Relaxed structures from a DFT study of these cases:
- a Ge dangling bond (backed by two Ge and one O) with added OH near the interface of SiO2 on Ge(001)
- a Ge dangling bond (backed by two Ge and one O) near the interface of SiO2 on Ge(001)

They can include metastable forms and reference structures, such as a clean host or a free molecule. Learned potentials proposed many of the starting structures, and made any amorphous part.

A periodic cell (Ge96H4O72Si30), relaxed in r2SCAN:
202
Lattice="11.3532 0 0 0 11.3532 0 -0.0758 -0.4005 28.642" pbc="T T T"
O 11.346 5.699 0.366
O 5.654 11.217 0.365
Ge 9.839 10.115 0.637
Ge 6.942 6.863 0.802
Ge 10.279 4.378 0.878
Ge 3.654 3.692 1.048
Ge 4.518 10.047 1.042
Ge 6.704 1.117 1.05
Ge 2.012 1.848 1.104
Ge 1.144 6.791 1.153
Ge 8.436 5.46 2.157
Ge 11.177 8.578 2.155
Ge 0.059 2.738 2.292
Ge 5.657 8.334 2.312
Ge 8.446 11.27 2.272
Ge 5.466 2.726 2.365
Ge 2.714 5.463 2.434
Ge 2.865 11.292 2.369
Ge 9.823 7.02 3.58
Ge 1.337 9.838 3.644
Ge 9.903 1.325 3.656
Ge 7.03 4.109 3.66
Ge 4.195 6.938 3.71
Ge 7.1 9.773 3.715
Ge 4.229 1.268 3.881
Ge 1.325 4.111 3.882
Ge 8.46 2.712 5.09
Ge 5.642 5.539 5.114
Ge 11.226 5.617 5.11
Ge 2.749 8.391 5.076
Ge 8.481 8.359 5.132
Ge 11.302 11.245 5.1
Ge 2.777 2.689 5.241
Ge 5.675 11.177 5.177
Ge 9.837 4.167 6.521
Ge 1.341 6.989 6.537
Ge 7.038 6.961 6.542
Ge 4.176 9.78 6.531
Ge 9.899 9.802 6.531
Ge 1.333 1.275 6.587
Ge 7.079 1.282 6.555
Ge 4.226 4.136 6.572
Ge 11.269 2.744 7.934
Ge 5.6 8.366 7.938
Ge 5.639 2.7 7.973
Ge 8.439 5.55 7.973
Ge 2.775 5.558 7.951
Ge 11.299 8.4 7.982
Ge 2.767 11.204 7.964
Ge 8.48 11.211 7.96
Ge 7.019 9.787 9.35
Ge 4.195 1.269 9.372
Ge 9.88 1.312 9.352
Ge 1.353 4.13 9.37
Ge 7.045 4.126 9.399
Ge 4.2 6.965 9.376
Ge 9.868 6.961 9.393
Ge 1.357 9.818 9.41
Ge 11.285 -0.072 10.789
Ge 2.764 2.685 10.782
Ge 8.466 2.69 10.789
Ge 5.613 5.541 10.795
Ge 11.3 5.541 10.807
Ge 2.798 8.393 10.785
Ge 8.422 8.384 10.788
Ge 5.607 11.193 10.782
Ge 7.041 1.251 12.178
Ge 4.198 4.095 12.18
Ge 9.895 4.076 12.217
Ge 1.389 6.988 12.185
Ge 7.014 6.965 12.235
Ge 4.194 9.797 12.241
Ge 9.822 9.87 12.155
Ge 1.348 1.303 12.262
Ge 11.298 8.498 13.487
Ge 5.617 2.638 13.572
Ge 2.81 5.531 13.577
Ge 8.457 5.499 13.577
Ge 2.747 -0.156 13.665
Ge 8.4 -0.143 13.668
Ge 11.296 2.705 13.727
Ge 5.582 8.374 13.688
Ge 9.941 6.99 14.805
Ge 4.172 1.277 15.039
Ge 7.025 4.056 14.966
Ge 9.857 1.217 15.117
Ge 1.346 4.24 15.071
Ge 4.143 6.956 15.092
Ge 1.348 9.763 15.099
Ge 6.978 9.784 15.136
Ge 0.41 6.213 16.2
Ge 3.041 3.021 16.305
Ge 5.475 5.306 16.33
Ge 2.256 7.876 16.344
Ge 8.707 8.458 16.257
Ge 8.662 2.91 16.375
Ge 5.522 -0.122 16.521
O 9.97 4.108 16.471
Ge 11.02 10.898 16.505
O 4.219 4.204 16.92
O 9.963 9.531 16.854
H 9.855 4.722 17.215
O 6.62 0.98 17.372
O 2.434 2.346 17.839
O 6.476 5.676 17.766
O 10.915 6.158 17.795
O 8.268 7.645 17.755
H 2.556 8.22 17.8
O 4.589 10.432 17.828
O 8.335 2.703 18.113
O 5.69 8.084 18.111
O 11.285 0.007 18.207
Si 6.93 7.081 18.441
Si 7.017 1.921 18.633
O 1.296 4.554 18.729
Si 5.167 9.378 18.924
O 5.851 2.957 19.003
Si 2.208 3.287 19.128
Si 0.197 5.635 19.19
O 8.959 10.581 19.353
Si 10.563 10.748 19.528
O 3.557 3.916 19.724
O 6.42 9.983 19.721
O 0.877 6.894 19.94
O 11.107 9.268 19.886
O 7.273 1.088 19.984
O 7.259 7.029 20.046
O 4.059 8.891 19.977
O 10.411 4.937 20.087
Si 5.077 3.737 20.162
Si 7.637 10.889 20.219
O 1.549 2.439 20.336
O 5.61 5.216 20.44
O 10.858 0.383 20.774
Si 0.528 8.22 20.801
Si 6.885 5.883 21.14
O 9.569 2.649 21.187
Si 9.591 4.264 21.301
O 8.082 4.811 21.252
Si 3.42 8.408 21.373
O 1.885 8.911 21.355
O 3.386 6.783 21.493
O 5.162 2.996 21.6
O 1.67 4.567 21.845
O 7.856 10.629 21.792
Si 10.445 1.469 21.889
Si 1.608 2.92 21.887
O 11.061 7.714 22.111
Si 2.67 5.704 22.48
O 0.362 2.185 22.584
O 6.479 6.38 22.638
O 4.227 9.08 22.605
O 2.895 2.434 22.718
O 10.317 4.632 22.706
Si 4.258 3.28 22.916
O 9.655 0.7 23.074
Si 8.175 0.072 23.165
O 3.865 4.839 23.166
O 7.161 1.309 23.392
O 1.765 6.596 23.488
O 4.855 0.146 23.577
Si 0.36 7.419 23.573
Si 4.362 10.004 23.929
O 8.326 5.348 24.126
Si 5.791 1.28 24.242
O 5.076 2.722 24.172
Si 9.914 5.157 24.175
Si 7.059 6.322 24.162
O 0.611 8.852 24.261
O 10.676 6.554 24.449
O 7.975 10.38 24.38
O 7.54 7.81 24.534
O 2.912 10.164 24.605
O 5.5 9.392 24.917
Si 7.102 9.243 25.127
Si 1.633 9.499 25.315
O 10.228 4.136 25.393
O 6.131 5.732 25.376
O 6.1 1.011 25.815
O 8.305 2.448 26.06
O 0.814 10.584 26.205
O 2.2 8.313 26.261
Si 9.211 3.694 26.577
H 9.659 7.905 26.638
O 7.515 9.268 26.702
Si 6.888 2.063 26.765
Si 6.544 4.99 26.782
O 6.022 3.45 26.851
O 8.177 4.925 26.921
Si 8.666 8.498 27.56
Si 0.821 10.863 27.805
O 9.958 3.244 27.93
Si 2.45 8.355 27.85
O 1.69 0.845 28.075
O 5.946 5.774 28.076
O 7.228 1.476 28.216
O 3.955 8.82 28.19
H 3.932 3.644 28.255
O 2.097 6.914 28.451
O 1.465 9.509 28.483
O 10.754 -0.313 28.555
O 8.077 7.417 28.588

A periodic cell (Ge96H4O72Si30), relaxed in HSE06:
202
Lattice="11.3532 0 0 0 11.3532 0 -0.0758 -0.4005 28.642" pbc="T T T"
O 11.322 5.705 0.389
O 5.637 11.212 0.382
Ge 9.846 10.109 0.638
Ge 6.932 6.867 0.806
Ge 10.27 4.379 0.891
Ge 6.692 1.109 1.047
Ge 2.002 1.844 1.109
Ge 3.648 3.684 1.052
Ge 1.137 6.79 1.145
Ge 4.511 10.039 1.055
Ge 8.428 5.464 2.161
Ge 11.176 8.574 2.159
Ge 0.052 2.736 2.299
Ge 5.649 8.326 2.326
Ge 8.44 11.264 2.265
Ge 5.459 2.717 2.37
Ge 2.707 5.462 2.428
Ge 2.855 11.286 2.372
Ge 9.815 7.02 3.583
Ge 9.891 1.322 3.655
Ge 7.02 4.108 3.66
Ge 4.183 6.934 3.716
Ge 1.329 9.836 3.651
Ge 7.096 9.769 3.717
Ge 4.219 1.264 3.885
Ge 1.319 4.112 3.882
Ge 8.449 2.709 5.088
Ge 5.63 5.533 5.115
Ge 11.216 5.616 5.109
Ge 2.738 8.387 5.08
Ge 8.475 8.357 5.135
Ge 11.289 11.243 5.1
Ge 2.768 2.687 5.241
Ge 5.667 11.171 5.177
Ge 9.827 4.162 6.519
Ge 1.33 6.985 6.539
Ge 7.028 6.956 6.541
Ge 4.168 9.775 6.531
Ge 9.889 9.799 6.534
Ge 1.322 1.272 6.585
Ge 7.068 1.279 6.554
Ge 4.217 4.131 6.575
Ge 11.257 2.739 7.933
Ge 5.589 8.36 7.937
Ge 5.629 2.693 7.974
Ge 8.428 5.543 7.971
Ge 2.764 5.553 7.951
Ge 11.288 8.395 7.984
Ge 2.756 11.198 7.961
Ge 8.468 11.206 7.96
Ge 7.006 9.783 9.348
Ge 4.183 1.263 9.37
Ge 9.868 1.307 9.352
Ge 1.341 4.123 9.368
Ge 7.034 4.12 9.399
Ge 4.189 6.958 9.375
Ge 9.856 6.955 9.391
Ge 1.345 9.812 9.41
Ge 11.273 -0.079 10.789
Ge 2.751 2.677 10.779
Ge 8.453 2.683 10.789
Ge 5.601 5.534 10.795
Ge 11.287 5.533 10.803
Ge 2.785 8.385 10.782
Ge 8.409 8.378 10.784
Ge 5.593 11.186 10.782
Ge 7.027 1.244 12.179
Ge 4.186 4.084 12.178
Ge 9.883 4.07 12.213
Ge 1.376 6.978 12.181
Ge 7.002 6.961 12.232
Ge 4.176 9.79 12.239
Ge 9.808 9.862 12.152
Ge 1.336 1.296 12.259
Ge 11.284 8.486 13.48
Ge 5.601 2.629 13.573
Ge 2.794 5.519 13.572
Ge 8.444 5.494 13.571
Ge 2.729 -0.166 13.664
Ge 8.385 -0.153 13.665
Ge 11.282 2.696 13.722
Ge 5.566 8.368 13.681
Ge 9.929 6.981 14.803
Ge 4.154 1.264 15.041
Ge 7.015 4.053 14.959
Ge 9.847 1.207 15.111
Ge 1.331 4.227 15.067
Ge 4.13 6.944 15.08
Ge 1.327 9.749 15.091
Ge 6.959 9.777 15.131
Ge 0.398 6.199 16.197
Ge 8.685 8.448 16.248
Ge 3.021 3.007 16.307
Ge 5.458 5.299 16.323
Ge 2.244 7.864 16.332
Ge 8.656 2.908 16.362
Ge 5.513 -0.125 16.525
O 9.966 4.095 16.451
Ge 11 10.881 16.5
O 9.913 9.545 16.842
O 4.209 4.186 16.884
H 9.883 4.698 17.205
O 6.599 0.989 17.366
O 8.242 7.612 17.728
O 2.426 2.354 17.85
O 6.43 5.676 17.77
O 10.916 6.126 17.795
H 2.55 8.213 17.786
O 4.595 10.43 17.837
O 8.323 2.698 18.092
O 5.685 8.087 18.123
O 11.286 -0.02 18.195
Si 6.912 7.069 18.439
Si 7.012 1.919 18.625
O 1.28 4.538 18.763
Si 5.17 9.381 18.934
O 5.855 2.951 19.02
Si 2.224 3.293 19.142
Si 0.194 5.636 19.2
O 8.97 10.575 19.365
Si 10.571 10.751 19.531
O 3.575 3.958 19.684
O 6.427 9.983 19.722
O 0.872 6.908 19.927
O 11.111 9.281 19.916
O 7.285 1.081 19.967
O 7.256 7.013 20.039
O 4.069 8.896 19.992
O 10.415 4.96 20.117
Si 5.073 3.736 20.167
Si 7.644 10.887 20.217
O 1.624 2.432 20.37
O 5.629 5.195 20.48
O 10.869 0.413 20.75
Si 0.538 8.222 20.809
O 9.58 2.666 21.198
Si 6.899 5.885 21.154
Si 9.603 4.276 21.327
O 8.1 4.825 21.28
Si 3.429 8.416 21.386
O 1.895 8.912 21.355
O 3.394 6.793 21.517
O 5.102 2.974 21.593
O 7.856 10.634 21.789
Si 10.454 1.478 21.88
Si 1.629 2.922 21.916
O 1.698 4.566 21.861
O 11.087 7.707 22.123
Si 2.686 5.708 22.5
O 0.367 2.19 22.581
O 6.502 6.396 22.648
O 4.228 9.096 22.615
O 10.326 4.632 22.733
O 2.881 2.446 22.798
Si 4.254 3.282 22.937
O 9.667 0.694 23.055
Si 8.188 0.071 23.159
O 3.882 4.846 23.181
O 7.178 1.306 23.394
O 1.779 6.589 23.508
O 4.863 0.163 23.577
Si 0.381 7.419 23.586
Si 4.371 10.023 23.932
O 8.342 5.372 24.146
Si 5.808 1.287 24.24
O 5.11 2.735 24.166
Si 9.925 5.168 24.197
Si 7.07 6.335 24.174
O 0.635 8.855 24.263
O 7.993 10.38 24.37
O 10.696 6.56 24.465
O 7.538 7.822 24.55
O 2.925 10.185 24.611
O 5.514 9.417 24.915
Si 7.113 9.259 25.129
Si 1.649 9.513 25.316
O 10.229 4.149 25.417
O 6.142 5.739 25.384
O 6.108 1.021 25.812
O 8.306 2.455 26.076
O 0.822 10.591 26.201
O 2.223 8.331 26.258
Si 9.209 3.7 26.593
H 9.634 7.876 26.65
O 7.532 9.299 26.698
Si 6.886 2.07 26.769
O 6.02 3.455 26.849
Si 6.543 4.992 26.787
O 8.172 4.926 26.935
Si 8.658 8.505 27.565
Si 2.446 8.354 27.849
Si 0.823 10.866 27.8
O 9.945 3.249 27.947
O 1.678 0.851 28.081
O 5.947 5.765 28.085
O 7.204 1.481 28.22
O 3.947 8.79 28.222
H 3.925 3.633 28.256
O 2.058 6.916 28.427
O 10.754 -0.328 28.545
O 1.472 9.517 28.476
O 8.033 7.46 28.603
